Relaxed point defects in ZnN4B4 (P-3m1)

Each is one defect in a periodic cell, named by the atoms that it adds and removes. Nearby atoms may have rearranged, and its site needn't be the most stable one. Unless it was free, the lattice is the bulk crystal's, which may come from another functional.

One N vacancy (B48N47Zn12), relaxed in r2SCAN:
107
Lattice="-7.5044 -4.3327 0 7.5044 -4.3327 0 0 0 17.5064" pbc="T T T"
Zn -2.501 -4.333 0.001
Zn 2.501 -4.333 0.001
Zn -1.239 -6.515 0.098
Zn 1.239 -6.515 0.098
Zn -5.023 -4.335 0.098
Zn 5.023 -4.335 0.098
Zn -1.243 -2.148 0.098
Zn 1.243 -2.148 0.098
Zn 0 0 0.753
B 0 -7.292 3.36
B -1.19 -0.687 3.36
B 1.19 -0.687 3.36
N -1.241 -6.541 3.459
N 1.241 -6.541 3.459
B -1.248 -5.076 3.485
B 1.248 -5.076 3.485
B -3.773 -5.047 3.485
B 3.773 -5.047 3.485
N -5.044 -4.32 3.459
N -2.501 -4.333 3.507
N 0 -4.347 3.489
N 2.501 -4.333 3.507
N 5.044 -4.32 3.459
B -4.993 -2.883 3.473
B -2.484 -2.875 3.485
B 0 -2.9 3.473
B 2.484 -2.875 3.485
B 4.993 -2.883 3.473
N -3.74 -2.159 3.489
N 3.74 -2.159 3.489
N -1.219 -2.137 3.459
N 1.219 -2.137 3.459
N 0 -7.221 6.956
B -1.25 -6.499 6.956
B 1.25 -6.499 6.956
N -3.752 -5.055 6.955
N -1.251 -5.055 6.955
N 1.251 -5.055 6.955
N 3.752 -5.055 6.955
B -5.003 -4.333 6.956
B -2.501 -4.333 6.956
B 0 -4.333 6.957
B 2.501 -4.333 6.956
B 5.003 -4.333 6.956
N -5.003 -2.888 6.955
N -2.501 -2.888 6.955
N 0 -2.888 6.955
N 2.501 -2.888 6.955
N 5.003 -2.888 6.955
B -3.752 -2.166 6.957
B -1.251 -2.166 6.956
B 1.251 -2.166 6.956
B 3.752 -2.166 6.957
N -1.251 -0.722 6.956
N 1.251 -0.722 6.956
B 0 0 6.954
B -1.251 -6.499 10.468
B 1.251 -6.499 10.468
N -2.501 -5.777 10.465
N 0 -5.777 10.466
N 2.501 -5.777 10.465
B -5.003 -4.333 10.468
B -2.501 -4.333 10.468
B 0 -4.333 10.468
B 2.501 -4.333 10.468
B 5.003 -4.333 10.468
N -6.254 -3.611 10.465
N -3.752 -3.611 10.465
N -1.251 -3.611 10.465
N 1.251 -3.611 10.465
N 3.752 -3.611 10.465
N 6.254 -3.611 10.465
B -3.752 -2.166 10.468
B -1.251 -2.166 10.468
B 1.251 -2.166 10.468
B 3.752 -2.166 10.468
N -2.501 -1.444 10.466
N 0 -1.444 10.465
N 2.501 -1.444 10.466
B 0 0 10.468
N -1.251 -6.499 13.946
N 1.251 -6.499 13.946
N -5.003 -4.333 13.946
N -2.501 -4.333 13.95
N 0 -4.333 13.948
N 2.501 -4.333 13.95
N 5.003 -4.333 13.946
B -6.255 -3.611 13.947
B 6.255 -3.611 13.947
N -3.752 -2.166 13.948
N -1.251 -2.166 13.946
N 1.251 -2.166 13.946
N 3.752 -2.166 13.948
B 0 -1.443 13.947
N 0 0 13.938
B -2.501 -5.777 13.951
B 0 -5.777 13.95
B 2.501 -5.777 13.951
B -3.753 -3.611 13.951
B -1.251 -3.61 13.951
B 1.251 -3.61 13.951
B 3.753 -3.611 13.951
B -2.501 -1.444 13.95
B 2.501 -1.444 13.95
Zn 0 -4.33 17.482
Zn -3.754 -2.167 17.482
Zn 3.754 -2.167 17.482
